Relaxed structures: CaCo2B2N

In CaCo2B2N, one N atom in 5 was replaced by O, P or Se. All runs used one cell of 30 atoms, in which the atoms and the lattice relaxed.

CaCo2B2N (I4/mmm), spin-polarized, relaxed in HSEsol (doubtful):
{"group": "I4/mmm", "cell": {"a": 3.432, "c": 10.395}, "sites": [["B", "4e", 0, 0, 0.3626], ["Ca", "2a", 0, 0, 0], ["Co", "4d", 0, 0.5, 0.25], ["N", "2b", 0, 0, 0.5]]}

O substituting for N in CaCo2B2N (I4/mmm), 1 in 5, spin-polarized, relaxed in r2SCAN:
{"group": "I4/m", "cell": {"a": 7.704, "c": 10.377}, "sites": [["B", "4e", 0, 0, 0.1506], ["B", "16i", 0.1005, 0.7006, 0.361], ["Ca", "2b", 0, 0, 0.5], ["Ca", "8h", 0.0993, 0.7013, 0], ["Co", "4d", 0, 0.5, 0.25], ["Co", "16i", 0.0998, 0.2016, 0.2497], ["N", "8h", 0.1, 0.6997, 0.5], ["O", "2a", 0, 0, 0]]}

O substituting for N in CaCo2B2N (I4/mmm), 1 in 5, spin-polarized, relaxed in PBEsol:
{"group": "I4/m", "cell": {"a": 7.677, "c": 10.292}, "sites": [["B", "4e", 0, 0, 0.1489], ["B", "16i", 0.1002, 0.7, 0.3603], ["Ca", "2b", 0, 0, 0.5], ["Ca", "8h", 0.0996, 0.7006, 0], ["Co", "4d", 0, 0.5, 0.25], ["Co", "16i", 0.1, 0.2012, 0.2496], ["N", "8h", 0.0998, 0.6998, 0.5], ["O", "2a", 0, 0, 0]]}

O substituting for N in CaCo2B2N (I4/mmm), 1 in 5, spin-polarized, relaxed in HSEsol (doubtful):
{"group": "I4/m", "cell": {"a": 7.663, "c": 10.344}, "sites": [["B", "4e", 0, 0, 0.1479], ["B", "16i", 0.1009, 0.7005, 0.3614], ["Ca", "2b", 0, 0, 0.5], ["Ca", "8h", 0.0999, 0.7003, 0], ["Co", "4d", 0, 0.5, 0.25], ["Co", "16i", 0.1, 0.201, 0.2492], ["N", "8h", 0.1004, 0.6997, 0.5], ["O", "2a", 0, 0, 0]]}

P substituting for N in CaCo2B2N (I4/mmm), 1 in 5, spin-polarized, relaxed in r2SCAN:
{"group": "I4/m", "cell": {"a": 7.94, "c": 10.273}, "sites": [["B", "4e", 0, 0, 0.1952], ["B", "16i", 0.102, 0.7025, 0.3599], ["Ca", "2b", 0, 0, 0.5], ["Ca", "8h", 0.1064, 0.6828, 0], ["Co", "4d", 0, 0.5, 0.25], ["Co", "16i", 0.1005, 0.2079, 0.2521], ["N", "8h", 0.1044, 0.7021, 0.5], ["P", "2a", 0, 0, 0]]}

P substituting for N in CaCo2B2N (I4/mmm), 1 in 5, spin-polarized, relaxed in PBEsol:
{"group": "I4/m", "cell": {"a": 7.9, "c": 10.192}, "sites": [["B", "4e", 0, 0, 0.1955], ["B", "16i", 0.1002, 0.7013, 0.3592], ["Ca", "2b", 0, 0, 0.5], ["Ca", "8h", 0.1065, 0.6825, 0], ["Co", "4d", 0, 0.5, 0.25], ["Co", "16i", 0.1014, 0.2079, 0.2516], ["N", "8h", 0.104, 0.7023, 0.5], ["P", "2a", 0, 0, 0]]}

P substituting for N in CaCo2B2N (I4/mmm), 1 in 5, spin-polarized, relaxed in HSEsol (doubtful):
{"group": "I4/m", "cell": {"a": 7.936, "c": 10.068}, "sites": [["B", "4e", 0, 0, 0.2025], ["B", "16i", 0.1046, 0.7066, 0.358], ["Ca", "2b", 0, 0, 0.5], ["Ca", "8h", 0.1065, 0.6819, 0], ["Co", "4d", 0, 0.5, 0.25], ["Co", "16i", 0.0988, 0.2083, 0.2507], ["N", "8h", 0.1052, 0.7047, 0.5], ["P", "2a", 0, 0, 0]]}

P substituting for N in CaCo2B2N (I4/mmm), 1 in 5, spin-polarized, relaxed in HSE06 (doubtful):
{"group": "I4/m", "cell": {"a": 8.042, "c": 10.313}, "sites": [["B", "4e", 0, 0, 0.2069], ["B", "16i", 0.1001, 0.6957, 0.3628], ["Ca", "2b", 0, 0, 0.5], ["Ca", "8h", 0.103, 0.6809, 0], ["Co", "4d", 0, 0.5, 0.25], ["Co", "16i", 0.1003, 0.2087, 0.2499], ["N", "8h", 0.1072, 0.709, 0.5], ["P", "2a", 0, 0, 0]]}

Se substituting for N in CaCo2B2N (I4/mmm), 1 in 5, spin-polarized, relaxed in r2SCAN (doubtful: the run may have ended in a false, metastable or unconverged electronic or spin state):
{"group": "I4/m", "cell": {"a": 7.949, "c": 10.376}, "sites": [["B", "4e", 0, 0, 0.2168], ["B", "16i", 0.1035, 0.6993, 0.3609], ["Ca", "2b", 0, 0, 0.5], ["Ca", "8h", 0.1075, 0.6803, 0], ["Co", "4d", 0, 0.5, 0.25], ["Co", "16i", 0.1014, 0.21, 0.2562], ["N", "8h", 0.1074, 0.6996, 0.5], ["Se", "2a", 0, 0, 0]]}

Se substituting for N in CaCo2B2N (I4/mmm), 1 in 5, spin-polarized, relaxed in PBEsol:
{"group": "I4/m", "cell": {"a": 7.918, "c": 10.281}, "sites": [["B", "4e", 0, 0, 0.2171], ["B", "16i", 0.1017, 0.6989, 0.3602], ["Ca", "2b", 0, 0, 0.5], ["Ca", "8h", 0.1077, 0.6804, 0], ["Co", "4d", 0, 0.5, 0.25], ["Co", "16i", 0.1021, 0.2103, 0.2554], ["N", "8h", 0.1068, 0.6999, 0.5], ["Se", "2a", 0, 0, 0]]}

Se substituting for N in CaCo2B2N (I4/mmm), 1 in 5, spin-polarized, relaxed in HSE06 (doubtful):
{"group": "I4/m", "cell": {"a": 7.979, "c": 10.396}, "sites": [["B", "4e", 0, 0, 0.2216], ["B", "16i", 0.1071, 0.703, 0.3622], ["Ca", "2b", 0, 0, 0.5], ["Ca", "8h", 0.1062, 0.6795, 0], ["Co", "4d", 0, 0.5, 0.25], ["Co", "16i", 0.1016, 0.2084, 0.2555], ["N", "8h", 0.109, 0.7002, 0.5], ["Se", "2a", 0, 0, 0]]}
